Relaxed structures from a DFT study of the reaction SiHCl2* → SiCl2* + H* (decomposition of an adsorbed fragment; the group's H moves to a surface Si atom that is three or more bonds from its site, and its Si atom bonds to a surface Si atom that is two bonds from its site) at the two atoms of one dimer (Si-SiHCl2 and Si-H) on otherwise clean Si(001)-2×1

They can include metastable forms and reference structures, such as a clean host or a free molecule. Learned potentials proposed many of the starting structures, and made any amorphous part.

A slab (Cl2H34Si113), relaxed in r2SCAN+rVV10 with the first 64 atoms held:
149
Lattice="15.3748 0 0 0 15.3748 0 0 0 25" pbc="T T F"
H 1.922 0.789 6
H 5.766 0.789 6
H 9.609 0.789 6
H 13.453 0.789 6
H 1.922 3.055 6
H 5.766 3.055 6
H 9.609 3.055 6
H 13.453 3.055 6
H 1.922 4.633 6
H 5.766 4.633 6
H 9.609 4.633 6
H 13.453 4.633 6
H 1.922 6.899 6
H 5.766 6.899 6
H 9.609 6.899 6
H 13.453 6.899 6
H 1.922 8.476 6
H 5.766 8.476 6
H 9.609 8.476 6
H 13.453 8.476 6
H 1.922 10.742 6
H 5.766 10.742 6
H 9.609 10.742 6
H 13.453 10.742 6
H 1.922 12.32 6
H 5.766 12.32 6
H 9.609 12.32 6
H 13.453 12.32 6
H 1.922 14.586 6
H 5.766 14.586 6
H 9.609 14.586 6
H 13.453 14.586 6
Si 1.922 1.922 6.968
Si 5.766 1.922 6.968
Si 9.609 1.922 6.968
Si 13.453 1.922 6.968
Si 1.922 5.766 6.968
Si 5.766 5.766 6.968
Si 9.609 5.766 6.968
Si 13.453 5.766 6.968
Si 1.922 9.609 6.968
Si 5.766 9.609 6.968
Si 9.609 9.609 6.968
Si 13.453 9.609 6.968
Si 1.922 13.453 6.968
Si 5.766 13.453 6.968
Si 9.609 13.453 6.968
Si 13.453 13.453 6.968
Si 0 1.922 8.327
Si 3.844 1.922 8.327
Si 7.687 1.922 8.327
Si 11.531 1.922 8.327
Si 0 5.766 8.327
Si 3.844 5.766 8.327
Si 7.687 5.766 8.327
Si 11.531 5.766 8.327
Si 0 9.609 8.327
Si 3.844 9.609 8.327
Si 7.687 9.609 8.327
Si 11.531 9.609 8.327
Si 0 13.453 8.327
Si 3.844 13.453 8.327
Si 7.687 13.453 8.327
Si 11.531 13.453 8.327
Si 3.906 0 9.679
Si 7.673 0 9.683
Si 11.599 0 9.678
Si 15.358 0 9.688
Si 3.864 3.844 9.686
Si 7.632 3.845 9.689
Si 11.545 3.843 9.687
Si 15.314 3.842 9.68
Si 3.906 7.687 9.682
Si 7.66 7.687 9.679
Si 11.588 7.687 9.68
Si 15.357 7.687 9.686
Si 3.864 11.531 9.686
Si 7.632 11.53 9.688
Si 11.546 11.532 9.686
Si 15.314 11.532 9.68
Si 1.954 0 10.941
Si 9.646 0 10.931
Si 1.892 3.844 10.939
Si 1.952 7.687 10.941
Si 9.627 7.687 10.929
Si 1.893 11.531 10.939
Si 9.586 3.848 10.959
Si 9.586 11.526 10.958
Si 5.791 0 11.135
Si 13.48 0 11.146
Si 5.741 3.847 11.144
Si 13.426 3.837 11.135
Si 5.788 7.688 11.144
Si 13.474 7.688 11.137
Si 5.741 11.528 11.144
Si 13.426 11.538 11.135
Si 1.921 1.923 12.267
Si 9.617 1.913 12.269
Si 1.921 5.764 12.267
Si 9.577 5.78 12.265
Si 1.921 9.61 12.267
Si 9.578 9.595 12.265
Si 1.921 13.451 12.267
Si 9.617 13.461 12.267
Si 5.759 1.918 12.544
Si 13.461 5.76 12.537
Si 13.461 9.615 12.537
Si 5.76 13.457 12.544
Si 13.448 1.921 12.556
Si 5.77 5.767 12.556
Si 5.77 9.608 12.556
Si 13.448 13.453 12.557
Si 3.736 1.816 13.803
Si 11.423 1.799 13.818
Si 0.105 2.029 13.803
Si 7.789 2.008 13.789
Si 0.106 5.653 13.803
Si 7.804 5.708 13.801
Si 11.42 5.799 13.763
Si 3.737 5.873 13.801
Si 3.738 9.504 13.801
Si 11.419 9.577 13.764
Si 0.106 9.72 13.802
Si 7.805 9.667 13.8
Si 0.105 13.345 13.803
Si 7.79 13.366 13.788
Si 3.736 13.562 13.803
Si 11.421 13.576 13.818
Si 0.99 0 14.536
Si 8.686 0 14.547
Si 2.851 3.846 14.537
Si 10.493 3.804 14.539
Si 0.985 7.687 14.535
Si 2.852 11.532 14.537
Si 10.491 11.571 14.539
Si 8.355 7.688 14.98
Si 10.754 7.688 15.015
Si 8.281 3.841 15.205
Si 8.279 11.534 15.207
Si 3.213 0.001 15.261
Si 10.911 0 15.292
Si 0.627 3.841 15.264
Si 3.208 7.689 15.256
Si 0.627 11.532 15.263
H 11.312 7.688 16.396
Si 7.653 7.703 17.21
H 6.183 7.747 17.38
Cl 8.332 6.024 18.18
Cl 8.432 9.34 18.178

A slab (Cl2H34Si113), relaxed in r2SCAN+rVV10 with the first 64 atoms held:
149
Lattice="15.3748 0 0 0 15.3748 0 0 0 25" pbc="T T F"
H 1.922 0.789 6
H 5.766 0.789 6
H 9.609 0.789 6
H 13.453 0.789 6
H 1.922 3.055 6
H 5.766 3.055 6
H 9.609 3.055 6
H 13.453 3.055 6
H 1.922 4.633 6
H 5.766 4.633 6
H 9.609 4.633 6
H 13.453 4.633 6
H 1.922 6.899 6
H 5.766 6.899 6
H 9.609 6.899 6
H 13.453 6.899 6
H 1.922 8.476 6
H 5.766 8.476 6
H 9.609 8.476 6
H 13.453 8.476 6
H 1.922 10.742 6
H 5.766 10.742 6
H 9.609 10.742 6
H 13.453 10.742 6
H 1.922 12.32 6
H 5.766 12.32 6
H 9.609 12.32 6
H 13.453 12.32 6
H 1.922 14.586 6
H 5.766 14.586 6
H 9.609 14.586 6
H 13.453 14.586 6
Si 1.922 1.922 6.968
Si 5.766 1.922 6.968
Si 9.609 1.922 6.968
Si 13.453 1.922 6.968
Si 1.922 5.766 6.968
Si 5.766 5.766 6.968
Si 9.609 5.766 6.968
Si 13.453 5.766 6.968
Si 1.922 9.609 6.968
Si 5.766 9.609 6.968
Si 9.609 9.609 6.968
Si 13.453 9.609 6.968
Si 1.922 13.453 6.968
Si 5.766 13.453 6.968
Si 9.609 13.453 6.968
Si 13.453 13.453 6.968
Si 0 1.922 8.327
Si 3.844 1.922 8.327
Si 7.687 1.922 8.327
Si 11.531 1.922 8.327
Si 0 5.766 8.327
Si 3.844 5.766 8.327
Si 7.687 5.766 8.327
Si 11.531 5.766 8.327
Si 0 9.609 8.327
Si 3.844 9.609 8.327
Si 7.687 9.609 8.327
Si 11.531 9.609 8.327
Si 0 13.453 8.327
Si 3.844 13.453 8.327
Si 7.687 13.453 8.327
Si 11.531 13.453 8.327
Si 3.862 0 9.69
Si 7.623 0 9.684
Si 11.544 0 9.687
Si 15.31 0 9.682
Si 3.904 3.841 9.679
Si 7.672 3.842 9.686
Si 11.591 3.843 9.685
Si 15.355 3.844 9.685
Si 3.858 7.687 9.685
Si 7.629 7.687 9.678
Si 11.559 7.687 9.679
Si 15.312 7.687 9.682
Si 3.904 11.533 9.679
Si 7.672 11.533 9.686
Si 11.59 11.531 9.686
Si 15.355 11.531 9.686
Si 1.89 0 10.941
Si 9.574 0 10.948
Si 1.952 3.843 10.939
Si 1.891 7.687 10.943
Si 9.59 7.687 10.926
Si 1.952 11.532 10.939
Si 9.636 3.843 10.95
Si 9.636 11.532 10.951
Si 5.741 0 11.15
Si 13.424 0 11.141
Si 5.79 3.832 11.133
Si 13.479 3.847 11.144
Si 5.741 7.687 11.132
Si 13.43 7.687 11.145
Si 5.79 11.542 11.133
Si 13.479 11.528 11.144
Si 1.923 1.923 12.268
Si 9.612 1.921 12.28
Si 1.921 5.764 12.268
Si 9.65 5.774 12.251
Si 1.921 9.611 12.267
Si 9.65 9.601 12.251
Si 1.923 13.452 12.268
Si 9.612 13.454 12.281
Si 13.455 1.921 12.549
Si 5.748 5.757 12.528
Si 5.748 9.617 12.528
Si 13.455 13.453 12.549
Si 5.77 1.922 12.563
Si 13.446 5.765 12.556
Si 13.446 9.61 12.556
Si 5.77 13.452 12.562
Si 7.796 5.786 13.734
Si 7.795 9.587 13.733
Si 0.107 1.815 13.803
Si 7.8 1.806 13.825
Si 3.736 2.029 13.806
Si 11.433 2.025 13.81
Si 3.736 5.653 13.804
Si 11.41 5.709 13.8
Si 0.104 5.87 13.802
Si 0.104 9.503 13.801
Si 3.735 9.723 13.804
Si 11.409 9.666 13.8
Si 3.736 13.347 13.807
Si 11.433 13.35 13.811
Si 0.107 13.558 13.803
Si 7.798 13.568 13.825
Si 2.844 0.001 14.536
Si 0.992 3.843 14.54
Si 2.859 7.688 14.534
Si 0.992 11.529 14.54
Si 10.552 0 14.553
Si 8.733 3.812 14.555
Si 8.731 11.562 14.554
Si 8.473 7.687 14.949
Si 10.876 7.687 14.978
Si 10.949 3.862 15.243
Si 10.947 11.513 15.243
Si 0.621 -0.001 15.263
Si 8.325 0 15.282
Si 3.218 3.842 15.27
Si 0.636 7.686 15.254
Si 3.218 11.533 15.27
H 11.344 7.688 16.395
H 6.009 7.691 17.027
Si 7.491 7.684 17.052
Cl 8.074 5.995 18.064
Cl 8.089 9.361 18.075

A slab (Cl2H34Si113), relaxed in r2SCAN+rVV10 with the first 64 atoms held:
149
Lattice="15.3748 0 0 0 15.3748 0 0 0 25" pbc="T T F"
H 1.922 0.789 6
H 5.766 0.789 6
H 9.609 0.789 6
H 13.453 0.789 6
H 1.922 3.055 6
H 5.766 3.055 6
H 9.609 3.055 6
H 13.453 3.055 6
H 1.922 4.633 6
H 5.766 4.633 6
H 9.609 4.633 6
H 13.453 4.633 6
H 1.922 6.899 6
H 5.766 6.899 6
H 9.609 6.899 6
H 13.453 6.899 6
H 1.922 8.476 6
H 5.766 8.476 6
H 9.609 8.476 6
H 13.453 8.476 6
H 1.922 10.742 6
H 5.766 10.742 6
H 9.609 10.742 6
H 13.453 10.742 6
H 1.922 12.32 6
H 5.766 12.32 6
H 9.609 12.32 6
H 13.453 12.32 6
H 1.922 14.586 6
H 5.766 14.586 6
H 9.609 14.586 6
H 13.453 14.586 6
Si 1.922 1.922 6.968
Si 5.766 1.922 6.968
Si 9.609 1.922 6.968
Si 13.453 1.922 6.968
Si 1.922 5.766 6.968
Si 5.766 5.766 6.968
Si 9.609 5.766 6.968
Si 13.453 5.766 6.968
Si 1.922 9.609 6.968
Si 5.766 9.609 6.968
Si 9.609 9.609 6.968
Si 13.453 9.609 6.968
Si 1.922 13.453 6.968
Si 5.766 13.453 6.968
Si 9.609 13.453 6.968
Si 13.453 13.453 6.968
Si 0 1.922 8.327
Si 3.844 1.922 8.327
Si 7.687 1.922 8.327
Si 11.531 1.922 8.327
Si 0 5.766 8.327
Si 3.844 5.766 8.327
Si 7.687 5.766 8.327
Si 11.531 5.766 8.327
Si 0 9.609 8.327
Si 3.844 9.609 8.327
Si 7.687 9.609 8.327
Si 11.531 9.609 8.327
Si 0 13.453 8.327
Si 3.844 13.453 8.327
Si 7.687 13.453 8.327
Si 11.531 13.453 8.327
Si 3.875 0.001 9.693
Si 7.644 0.009 9.705
Si 11.527 0.008 9.708
Si 3.894 3.836 9.667
Si 7.658 3.84 9.672
Si 11.6 3.831 9.666
Si 15.365 3.839 9.677
Si 3.86 7.695 9.674
Si 7.636 7.688 9.679
Si 11.571 7.7 9.666
Si 15.329 7.692 9.671
Si 3.908 11.529 9.688
Si 7.671 11.532 9.699
Si 11.564 11.524 9.707
Si 15.348 11.53 9.692
Si 15.316 15.372 9.678
Si 1.952 3.838 10.941
Si 9.639 3.82 10.901
Si 1.9 7.69 10.938
Si 9.613 7.751 10.914
Si 1.949 11.529 10.942
Si 1.896 15.366 10.935
Si 9.58 0.021 11.029
Si 9.612 11.529 11.005
Si 5.77 3.822 11.114
Si 13.485 3.832 11.118
Si 5.735 7.712 11.118
Si 13.449 7.71 11.114
Si 13.427 15.351 11.131
Si 5.793 11.528 11.158
Si 13.465 11.525 11.151
Si 5.753 15.371 11.166
Si 9.675 5.777 12.11
Si 1.918 1.912 12.26
Si 1.939 5.764 12.259
Si 1.916 9.607 12.272
Si 9.581 9.595 12.338
Si 1.919 13.45 12.272
Si 9.58 13.456 12.346
Si 9.534 1.998 12.361
Si 13.49 1.905 12.518
Si 5.719 5.765 12.457
Si 13.52 5.77 12.479
Si 5.757 1.93 12.574
Si 5.773 9.6 12.575
Si 13.432 9.602 12.562
Si 5.778 13.446 12.579
Si 13.439 13.446 12.564
Si 7.828 5.773 13.483
Si 11.484 5.819 13.656
Si 0.113 1.79 13.804
Si 11.489 1.867 13.806
Si 3.72 2.019 13.801
Si 3.748 5.658 13.799
Si 0.126 5.876 13.787
Si 0.095 9.492 13.802
Si 3.734 9.717 13.804
Si 11.397 9.654 13.811
Si 3.736 13.339 13.808
Si 11.427 13.297 13.848
Si 0.101 13.551 13.803
Si 7.74 1.901 13.917
Si 7.777 9.58 13.885
Si 7.793 13.47 13.854
Si 0.978 3.834 14.514
Si 10.617 3.866 14.527
Si 2.86 7.686 14.537
Si 0.981 11.52 14.539
Si 2.846 15.362 14.545
Si 10.471 15.293 14.579
Si 8.431 7.514 14.942
Si 8.298 4.007 14.969
Si 10.825 7.659 14.951
Si 8.446 11.526 15.06
Si 3.191 3.84 15.241
Si 10.865 11.477 15.233
Si 8.253 15.366 15.223
Si 0.632 7.68 15.263
Si 3.204 11.526 15.264
Si 0.62 15.358 15.273
H 11.351 7.55 16.342
H 7.832 11.534 16.421
Si 7.88 5.813 16.53
Cl 5.849 5.827 16.922
Cl 8.878 5.773 18.331

A slab (Cl2H34Si113), relaxed in r2SCAN+rVV10 with the first 64 atoms held:
149
Lattice="15.3748 0 0 0 15.3748 0 0 0 25" pbc="T T F"
H 1.922 0.789 6
H 5.766 0.789 6
H 9.609 0.789 6
H 13.453 0.789 6
H 1.922 3.055 6
H 5.766 3.055 6
H 9.609 3.055 6
H 13.453 3.055 6
H 1.922 4.633 6
H 5.766 4.633 6
H 9.609 4.633 6
H 13.453 4.633 6
H 1.922 6.899 6
H 5.766 6.899 6
H 9.609 6.899 6
H 13.453 6.899 6
H 1.922 8.476 6
H 5.766 8.476 6
H 9.609 8.476 6
H 13.453 8.476 6
H 1.922 10.742 6
H 5.766 10.742 6
H 9.609 10.742 6
H 13.453 10.742 6
H 1.922 12.32 6
H 5.766 12.32 6
H 9.609 12.32 6
H 13.453 12.32 6
H 1.922 14.586 6
H 5.766 14.586 6
H 9.609 14.586 6
H 13.453 14.586 6
Si 1.922 1.922 6.968
Si 5.766 1.922 6.968
Si 9.609 1.922 6.968
Si 13.453 1.922 6.968
Si 1.922 5.766 6.968
Si 5.766 5.766 6.968
Si 9.609 5.766 6.968
Si 13.453 5.766 6.968
Si 1.922 9.609 6.968
Si 5.766 9.609 6.968
Si 9.609 9.609 6.968
Si 13.453 9.609 6.968
Si 1.922 13.453 6.968
Si 5.766 13.453 6.968
Si 9.609 13.453 6.968
Si 13.453 13.453 6.968
Si 0 1.922 8.327
Si 3.844 1.922 8.327
Si 7.687 1.922 8.327
Si 11.531 1.922 8.327
Si 0 5.766 8.327
Si 3.844 5.766 8.327
Si 7.687 5.766 8.327
Si 11.531 5.766 8.327
Si 0 9.609 8.327
Si 3.844 9.609 8.327
Si 7.687 9.609 8.327
Si 11.531 9.609 8.327
Si 0 13.453 8.327
Si 3.844 13.453 8.327
Si 7.687 13.453 8.327
Si 11.531 13.453 8.327
Si 3.881 0 9.697
Si 15.321 0.003 9.677
Si 3.896 3.847 9.685
Si 7.65 3.846 9.69
Si 11.546 3.846 9.715
Si 15.337 3.844 9.695
Si 3.866 7.68 9.68
Si 7.638 7.683 9.681
Si 11.577 7.676 9.66
Si 15.335 7.684 9.667
Si 3.883 11.538 9.663
Si 7.649 11.535 9.666
Si 11.597 11.545 9.668
Si 15.355 11.538 9.679
Si 7.662 15.364 9.72
Si 11.548 15.366 9.702
Si 1.899 0.01 10.937
Si 1.94 3.847 10.942
Si 9.62 7.609 10.903
Si 1.902 7.685 10.939
Si 1.943 11.536 10.94
Si 9.627 11.542 10.892
Si 9.575 3.839 11.001
Si 9.616 15.347 11.034
Si 13.439 0.025 11.135
Si 5.741 7.658 11.131
Si 13.456 7.67 11.104
Si 5.759 11.547 11.103
Si 13.477 11.554 11.13
Si 5.765 0.013 11.172
Si 13.45 3.848 11.158
Si 5.776 3.857 11.15
Si 9.667 9.582 12.091
Si 1.913 1.926 12.272
Si 9.594 1.909 12.344
Si 1.917 5.768 12.273
Si 9.558 5.775 12.337
Si 1.936 9.612 12.259
Si 1.912 13.461 12.259
Si 9.573 13.356 12.364
Si 5.717 9.614 12.461
Si 13.519 9.604 12.474
Si 13.469 13.48 12.54
Si 5.77 1.946 12.574
Si 13.424 1.928 12.576
Si 5.789 5.769 12.591
Si 13.436 5.782 12.552
Si 5.734 13.439 12.554
Si 7.83 9.604 13.477
Si 11.472 9.576 13.626
Si 0.094 1.826 13.8
Si 3.73 2.049 13.808
Si 11.393 1.954 13.835
Si 3.738 5.658 13.803
Si 11.396 5.773 13.791
Si 0.094 5.886 13.8
Si 0.122 9.499 13.787
Si 3.744 9.721 13.8
Si 3.711 13.354 13.802
Si 0.107 13.587 13.804
Si 7.765 2.105 13.878
Si 7.792 5.724 13.911
Si 7.716 13.382 13.884
Si 11.478 13.611 13.859
Si 2.85 0.02 14.54
Si 0.975 3.857 14.538
Si 2.862 7.689 14.535
Si 0.972 11.543 14.513
Si 10.689 11.558 14.521
Si 8.616 0.062 14.588
Si 8.401 7.846 14.928
Si 10.795 7.751 14.94
Si 10.733 3.883 15.049
Si 8.373 11.346 14.97
Si 10.859 0.071 15.18
Si 3.185 11.535 15.246
Si 0.627 0.02 15.267
Si 3.197 3.856 15.268
Si 0.634 7.696 15.262
Si 8.308 3.896 15.354
H 11.339 7.848 16.325
H 11.416 3.894 16.378
Si 7.899 9.551 16.531
Cl 5.871 9.604 16.93
Cl 8.903 9.581 18.328

A slab (Cl2H34Si113), relaxed in r2SCAN+rVV10 with the first 64 atoms held:
149
Lattice="15.3748 0 0 0 15.3748 0 0 0 25" pbc="T T F"
H 1.922 0.789 6
H 5.766 0.789 6
H 9.609 0.789 6
H 13.453 0.789 6
H 1.922 3.055 6
H 5.766 3.055 6
H 9.609 3.055 6
H 13.453 3.055 6
H 1.922 4.633 6
H 5.766 4.633 6
H 9.609 4.633 6
H 13.453 4.633 6
H 1.922 6.899 6
H 5.766 6.899 6
H 9.609 6.899 6
H 13.453 6.899 6
H 1.922 8.476 6
H 5.766 8.476 6
H 9.609 8.476 6
H 13.453 8.476 6
H 1.922 10.742 6
H 5.766 10.742 6
H 9.609 10.742 6
H 13.453 10.742 6
H 1.922 12.32 6
H 5.766 12.32 6
H 9.609 12.32 6
H 13.453 12.32 6
H 1.922 14.586 6
H 5.766 14.586 6
H 9.609 14.586 6
H 13.453 14.586 6
Si 1.922 1.922 6.968
Si 5.766 1.922 6.968
Si 9.609 1.922 6.968
Si 13.453 1.922 6.968
Si 1.922 5.766 6.968
Si 5.766 5.766 6.968
Si 9.609 5.766 6.968
Si 13.453 5.766 6.968
Si 1.922 9.609 6.968
Si 5.766 9.609 6.968
Si 9.609 9.609 6.968
Si 13.453 9.609 6.968
Si 1.922 13.453 6.968
Si 5.766 13.453 6.968
Si 9.609 13.453 6.968
Si 13.453 13.453 6.968
Si 0 1.922 8.327
Si 3.844 1.922 8.327
Si 7.687 1.922 8.327
Si 11.531 1.922 8.327
Si 0 5.766 8.327
Si 3.844 5.766 8.327
Si 7.687 5.766 8.327
Si 11.531 5.766 8.327
Si 0 9.609 8.327
Si 3.844 9.609 8.327
Si 7.687 9.609 8.327
Si 11.531 9.609 8.327
Si 0 13.453 8.327
Si 3.844 13.453 8.327
Si 7.687 13.453 8.327
Si 11.531 13.453 8.327
Si 3.874 0.003 9.693
Si 7.64 0.002 9.699
Si 11.52 0.006 9.708
Si 15.315 0.001 9.675
Si 3.902 3.836 9.671
Si 7.675 3.838 9.685
Si 11.599 3.831 9.673
Si 15.364 3.84 9.682
Si 3.86 7.694 9.672
Si 7.635 7.693 9.677
Si 11.569 7.701 9.667
Si 15.331 7.689 9.669
Si 3.906 11.529 9.686
Si 7.663 11.53 9.693
Si 11.558 11.524 9.704
Si 15.351 11.531 9.686
Si 1.957 3.839 10.94
Si 9.653 3.799 10.934
Si 1.901 7.684 10.937
Si 9.612 7.719 10.916
Si 1.947 11.53 10.94
Si 1.894 15.373 10.933
Si 9.569 0.021 11.027
Si 9.602 11.516 10.999
Si 13.426 0.007 11.125
Si 5.78 3.821 11.121
Si 13.486 3.838 11.129
Si 5.733 7.702 11.114
Si 13.451 7.69 11.11
Si 13.464 11.53 11.138
Si 5.753 0.012 11.164
Si 5.788 11.531 11.155
Si 9.705 5.764 12.132
Si 1.916 1.915 12.264
Si 1.942 5.763 12.264
Si 1.917 9.605 12.263
Si 9.555 9.584 12.328
Si 9.555 13.44 12.329
Si 1.92 13.454 12.263
Si 9.548 1.96 12.388
Si 13.465 1.919 12.543
Si 5.738 5.764 12.466
Si 13.498 5.771 12.506
Si 13.469 9.599 12.53
Si 13.479 13.463 12.528
Si 5.778 1.937 12.593
Si 5.755 9.595 12.561
Si 5.763 13.458 12.563
Si 7.851 5.766 13.484
Si 11.463 5.764 13.693
Si 0.105 1.8 13.803
Si 3.728 2.026 13.802
Si 11.455 1.992 13.824
Si 3.757 5.655 13.8
Si 0.123 5.876 13.786
Si 0.109 9.487 13.804
Si 11.435 9.567 13.762
Si 3.726 9.713 13.8
Si 3.73 13.348 13.802
Si 7.767 13.533 13.841
Si 11.464 13.462 13.788
Si 0.113 13.564 13.804
Si 7.763 1.923 13.943
Si 7.749 9.54 13.88
Si 2.844 0 14.541
Si 0.98 3.837 14.516
Si 2.861 7.677 14.537
Si 0.981 11.524 14.532
Si 10.489 0.036 14.618
Si 10.694 11.524 14.772
Si 10.777 3.919 14.93
Si 8.391 4.024 14.969
Si 8.425 7.5 14.964
Si 10.822 7.631 14.961
Si 8.32 11.543 15.006
Si 3.193 3.842 15.243
Si 8.256 0.005 15.263
Si 0.634 7.674 15.267
Si 3.203 11.53 15.254
Si 0.619 15.371 15.277
H 11.357 7.609 16.353
H 7.93 11.543 16.444
Si 7.839 5.78 16.533
Cl 5.797 5.852 16.875
Cl 8.776 5.787 18.369

A slab (Cl2H34Si113), relaxed in r2SCAN+rVV10 with the first 64 atoms held:
149
Lattice="15.3748 0 0 0 15.3748 0 0 0 25" pbc="T T F"
H 1.922 0.789 6
H 5.766 0.789 6
H 9.609 0.789 6
H 13.453 0.789 6
H 1.922 3.055 6
H 5.766 3.055 6
H 9.609 3.055 6
H 13.453 3.055 6
H 1.922 4.633 6
H 5.766 4.633 6
H 9.609 4.633 6
H 13.453 4.633 6
H 1.922 6.899 6
H 5.766 6.899 6
H 9.609 6.899 6
H 13.453 6.899 6
H 1.922 8.476 6
H 5.766 8.476 6
H 9.609 8.476 6
H 13.453 8.476 6
H 1.922 10.742 6
H 5.766 10.742 6
H 9.609 10.742 6
H 13.453 10.742 6
H 1.922 12.32 6
H 5.766 12.32 6
H 9.609 12.32 6
H 13.453 12.32 6
H 1.922 14.586 6
H 5.766 14.586 6
H 9.609 14.586 6
H 13.453 14.586 6
Si 1.922 1.922 6.968
Si 5.766 1.922 6.968
Si 9.609 1.922 6.968
Si 13.453 1.922 6.968
Si 1.922 5.766 6.968
Si 5.766 5.766 6.968
Si 9.609 5.766 6.968
Si 13.453 5.766 6.968
Si 1.922 9.609 6.968
Si 5.766 9.609 6.968
Si 9.609 9.609 6.968
Si 13.453 9.609 6.968
Si 1.922 13.453 6.968
Si 5.766 13.453 6.968
Si 9.609 13.453 6.968
Si 13.453 13.453 6.968
Si 0 1.922 8.327
Si 3.844 1.922 8.327
Si 7.687 1.922 8.327
Si 11.531 1.922 8.327
Si 0 5.766 8.327
Si 3.844 5.766 8.327
Si 7.687 5.766 8.327
Si 11.531 5.766 8.327
Si 0 9.609 8.327
Si 3.844 9.609 8.327
Si 7.687 9.609 8.327
Si 11.531 9.609 8.327
Si 0 13.453 8.327
Si 3.844 13.453 8.327
Si 7.687 13.453 8.327
Si 11.531 13.453 8.327
Si 3.871 0.003 9.694
Si 7.634 0.003 9.7
Si 11.522 0.006 9.705
Si 15.312 0 9.677
Si 3.9 3.836 9.671
Si 7.67 3.84 9.679
Si 11.602 3.832 9.669
Si 15.363 3.841 9.682
Si 3.862 7.694 9.675
Si 7.64 7.692 9.682
Si 11.57 7.701 9.668
Si 15.328 7.69 9.672
Si 3.905 11.529 9.687
Si 7.663 11.529 9.691
Si 11.562 11.523 9.702
Si 15.349 11.531 9.689
Si 1.955 3.84 10.94
Si 9.65 3.815 10.915
Si 1.9 7.686 10.938
Si 9.616 7.726 10.922
Si 1.947 11.53 10.941
Si 1.891 15.372 10.935
Si 9.566 0.021 11.015
Si 9.605 11.51 10.989
Si 13.422 0 11.128
Si 5.778 3.823 11.119
Si 13.485 3.839 11.129
Si 5.737 7.704 11.118
Si 13.448 7.696 11.116
Si 13.463 11.527 11.143
Si 5.75 0.008 11.167
Si 5.79 11.529 11.155
Si 9.706 5.767 12.133
Si 1.913 1.916 12.264
Si 1.942 5.764 12.264
Si 1.917 9.607 12.266
Si 9.568 9.586 12.334
Si 9.561 13.44 12.302
Si 1.916 13.454 12.266
Si 9.546 1.97 12.35
Si 13.459 1.917 12.539
Si 5.739 5.764 12.469
Si 13.497 5.772 12.507
Si 13.455 9.601 12.546
Si 13.458 13.459 12.539
Si 5.772 1.938 12.589
Si 5.762 9.597 12.568
Si 5.766 13.453 12.567
Si 7.854 5.768 13.489
Si 11.463 5.778 13.699
Si 0.1 1.8 13.802
Si 3.724 2.025 13.801
Si 11.437 1.978 13.803
Si 3.756 5.655 13.8
Si 0.123 5.876 13.786
Si 0.105 9.489 13.804
Si 11.419 9.593 13.788
Si 3.728 9.714 13.801
Si 3.73 13.345 13.803
Si 11.429 13.411 13.785
Si 7.785 13.498 13.834
Si 0.103 13.558 13.803
Si 7.77 1.941 13.928
Si 7.761 9.552 13.885
Si 0.979 3.836 14.515
Si 2.862 7.679 14.537
Si 0.981 11.523 14.534
Si 2.843 15.371 14.541
Si 10.471 0.01 14.573
Si 10.765 3.919 14.919
Si 8.377 4.031 14.981
Si 8.429 7.507 14.964
Si 10.826 7.641 14.966
Si 8.352 11.534 15.035
Si 10.749 11.508 14.963
Si 8.264 0.004 15.221
Si 3.192 3.841 15.244
Si 0.635 7.676 15.265
Si 3.204 11.529 15.258
Si 0.617 15.368 15.27
H 11.358 7.595 16.359
H 7.869 11.55 16.445
Si 7.836 5.796 16.538
Cl 5.797 5.861 16.891
Cl 8.785 5.79 18.367
